Relaxed crystal structures

CaNi4Si4 (I4/m), relaxed in r2SCAN:
{"group": "I4/m", "cell": {"a": 7.813, "c": 4.274}, "sites": [["Ca", "2a", 0, 0, 0], ["Ni", "8h", 0.1884, 0.3271, 0], ["Si", "8h", 0.1151, 0.6131, 0]]}

Zr4NiSi4 (C2/m), relaxed in r2SCAN:
{"group": "C2/m", "cell": {"a": 9.89, "b": 3.83, "c": 16.518, "beta": 105.63}, "sites": [["Zr", "4i", 0.17, 0, 0.0578], ["Zr", "4i", 0.9373, 0, 0.1777], ["Zr", "4i", 0.2772, 0, 0.2916], ["Zr", "4i", 0.0342, 0, 0.407], ["Ni", "4i", 0.7495, 0, 0.4214], ["Si", "4i", 0.4482, 0, 0.0594], ["Si", "4i", 0.6587, 0, 0.1762], ["Si", "4i", 0.564, 0, 0.2974], ["Si", "4i", 0.367, 0, 0.467]]}

Zr4PtSi4 (C2/m), relaxed in r2SCAN:
{"group": "C2/m", "cell": {"a": 10.058, "b": 3.893, "c": 16.625, "beta": 105.42}, "sites": [["Zr", "4i", 0.1692, 0, 0.0568], ["Zr", "4i", 0.9337, 0, 0.1745], ["Zr", "4i", 0.2732, 0, 0.2868], ["Zr", "4i", 0.0265, 0, 0.4011], ["Pt", "4i", 0.7466, 0, 0.4166], ["Si", "4i", 0.4466, 0, 0.0583], ["Si", "4i", 0.656, 0, 0.1732], ["Si", "4i", 0.5521, 0, 0.2905], ["Si", "4i", 0.3783, 0, 0.4692]]}

Zr4IrSi4 (C2/m), relaxed in r2SCAN:
{"group": "C2/m", "cell": {"a": 10.122, "b": 3.895, "c": 16.415, "beta": 105.89}, "sites": [["Zr", "4i", 0.1701, 0, 0.0575], ["Zr", "4i", 0.9353, 0, 0.1769], ["Zr", "4i", 0.2732, 0, 0.2896], ["Zr", "4i", 0.028, 0, 0.4038], ["Ir", "4i", 0.7464, 0, 0.4303], ["Si", "4i", 0.4473, 0, 0.0591], ["Si", "4i", 0.6572, 0, 0.1746], ["Si", "4i", 0.5619, 0, 0.2959], ["Si", "4i", 0.3808, 0, 0.463]]}

Sc4PtSi4 (C2/m), relaxed in r2SCAN:
{"group": "C2/m", "cell": {"a": 9.903, "b": 4.047, "c": 16.462, "beta": 105.23}, "sites": [["Sc", "4i", 0.1634, 0, 0.0575], ["Sc", "4i", 0.939, 0, 0.1737], ["Sc", "4i", 0.2665, 0, 0.2875], ["Sc", "4i", 0.037, 0, 0.4036], ["Pt", "4i", 0.7545, 0, 0.4158], ["Si", "4i", 0.4442, 0, 0.0575], ["Si", "4i", 0.6567, 0, 0.1721], ["Si", "4i", 0.5537, 0, 0.2906], ["Si", "4i", 0.3773, 0, 0.4678]]}

LaRh4Si4 (I4/m), relaxed in r2SCAN:
{"group": "I4/m", "cell": {"a": 8.195, "c": 4.574}, "sites": [["La", "2a", 0, 0, 0], ["Rh", "8h", 0.1806, 0.3226, 0], ["Si", "8h", 0.1104, 0.6076, 0]]}

BaRh4Si4 (I4/m), relaxed in r2SCAN:
{"group": "I4/m", "cell": {"a": 8.411, "c": 4.471}, "sites": [["Ba", "2a", 0, 0, 0], ["Rh", "8h", 0.1825, 0.3299, 0], ["Si", "8h", 0.1109, 0.6047, 0]]}

Zr4PtSi4 (C2/m), relaxed in r2SCAN:
{"group": "C2/m", "cell": {"a": 9.902, "b": 3.802, "c": 8.748, "beta": 109.43}, "sites": [["Zr", "4i", 0.8906, 0, 0.117], ["Zr", "4i", 0.2444, 0, 0.3427], ["Pt", "2c", 0, 0, 0.5], ["Si", "4i", 0.6122, 0, 0.1138], ["Si", "4i", 0.5363, 0, 0.3469]]}

Zr4IrSi4 (C2/m), relaxed in r2SCAN:
{"group": "C2/m", "cell": {"a": 9.898, "b": 3.8, "c": 8.68, "beta": 109.05}, "sites": [["Zr", "4i", 0.8897, 0, 0.1164], ["Zr", "4i", 0.2448, 0, 0.3445], ["Ir", "2c", 0, 0, 0.5], ["Si", "4i", 0.6112, 0, 0.1148], ["Si", "4i", 0.5348, 0, 0.351]]}

Zr4RhSi4 (C2/m), relaxed in r2SCAN:
{"group": "C2/m", "cell": {"a": 9.896, "b": 3.795, "c": 8.694, "beta": 109.15}, "sites": [["Zr", "4i", 0.8901, 0, 0.1166], ["Zr", "4i", 0.2443, 0, 0.3435], ["Rh", "2c", 0, 0, 0.5], ["Si", "4i", 0.6113, 0, 0.1147], ["Si", "4i", 0.5351, 0, 0.352]]}

Zr4RuSi4 (C2/m), relaxed in r2SCAN:
{"group": "C2/m", "cell": {"a": 9.88, "b": 3.806, "c": 8.699, "beta": 109.33}, "sites": [["Zr", "4i", 0.8891, 0, 0.115], ["Zr", "4i", 0.2461, 0, 0.3445], ["Ru", "2c", 0, 0, 0.5], ["Si", "4i", 0.6107, 0, 0.1147], ["Si", "4i", 0.5349, 0, 0.3518]]}

Zr4PtSi4 (Amm2), relaxed in r2SCAN:
{"group": "Amm2", "cell": {"a": 16.493, "b": 3.804, "c": 9.901}, "sites": [["Zr", "2a", 0, 0, 0.291], ["Zr", "4c", 0.1148, 0, 0.0027], ["Zr", "4c", 0.2278, 0, 0.2898], ["Zr", "4c", 0.3853, 0, 0.7081], ["Zr", "2b", 0.5, 0, 0.9944], ["Pt", "4c", 0.3063, 0, -0.0014], ["Si", "2a", 0, 0, 0.5673], ["Si", "4c", 0.1138, 0, 0.725], ["Si", "4c", 0.2302, 0, 0.5805], ["Si", "4c", 0.3835, 0, 0.4177], ["Si", "2b", 0.5, 0, 0.2731]]}

Zr4PtSi4 (P21/c), relaxed in r2SCAN:
{"group": "P2_1/c", "cell": {"a": 7.581, "b": 6.776, "c": 6.428, "beta": 106.62}, "sites": [["Zr", "4e", 0.2521, 0.3195, 0.2551], ["Zr", "4e", 0.3087, 0.8215, 0.4322], ["Pt", "2a", 0, 0, 0], ["Si", "4e", -0.0116, 0.1256, 0.3657], ["Si", "4e", 0.4512, 0.0381, 0.1589]]}
